Relaxed point defects in Hf2NaN3 (P-3m1)

Each is one defect in a periodic cell, named by the atoms that it adds and removes. Nearby atoms may have rearranged, and its site needn't be the most stable one. Unless it was free, the lattice is the bulk crystal's, which may come from another functional.

One interstitial He atom (HeHf18N27Na9), relaxed in r2SCAN with the lattice free:
55
Lattice="-4.862 -8.421 -0.0004 -4.862 8.421 0.0004 -4.862 2.8066 -8.3712" pbc="T T T"
Na -12.861 5.654 -8.362
Na -6.587 5.654 -8.362
Na -9.724 11.092 -8.36
Na -9.724 -0.02 -8.35
Na -6.485 -0.018 -8.347
Na -11.346 2.789 -8.35
Na -8.103 2.789 -8.35
Na -9.724 5.593 -8.347
Na -8.101 8.403 -8.347
He -9.724 -3.758 -8.048
N -6.481 -1.889 -6.564
N -11.345 0.917 -6.564
N -8.103 0.917 -6.564
N -4.862 0.915 -6.564
N -9.724 3.724 -6.564
N -8.105 6.532 -6.564
N -8.093 -4.703 -6.539
N -9.724 -1.876 -6.537
N -6.494 3.718 -6.539
Hf -8.106 -0.952 -5.587
Hf -9.724 1.853 -5.599
Hf -6.485 1.854 -5.588
Hf -11.345 4.657 -5.588
Hf -8.103 4.657 -5.588
Hf -4.862 4.661 -5.567
Hf -9.724 7.467 -5.592
Hf -6.481 7.469 -5.587
Hf -8.101 10.275 -5.587
N -6.488 -5.63 -4.171
N -8.106 -2.827 -4.16
N -4.862 -2.822 -4.163
N -9.724 -0.024 -4.171
N -6.48 -0.02 -4.162
N -3.244 -0.02 -4.162
N -8.098 2.791 -4.171
N -4.862 2.791 -4.16
N -6.48 5.594 -4.16
Hf -4.862 -4.695 -2.756
Hf -8.102 0.917 -2.755
Hf -1.622 0.917 -2.755
Hf -6.482 -1.89 -2.734
Hf -3.242 -1.89 -2.734
Hf -4.862 0.917 -2.734
Hf -6.482 3.725 -2.739
Hf -3.243 3.725 -2.739
Hf -4.862 6.53 -2.738
N -9.724 1.853 -1.855
N -6.484 -3.763 -1.766
N -8.105 -0.954 -1.766
N -4.862 -0.954 -1.763
N -6.483 1.855 -1.766
N -3.241 1.855 -1.766
N -8.102 4.658 -1.766
N -4.862 4.66 -1.763
N -6.481 7.467 -1.765
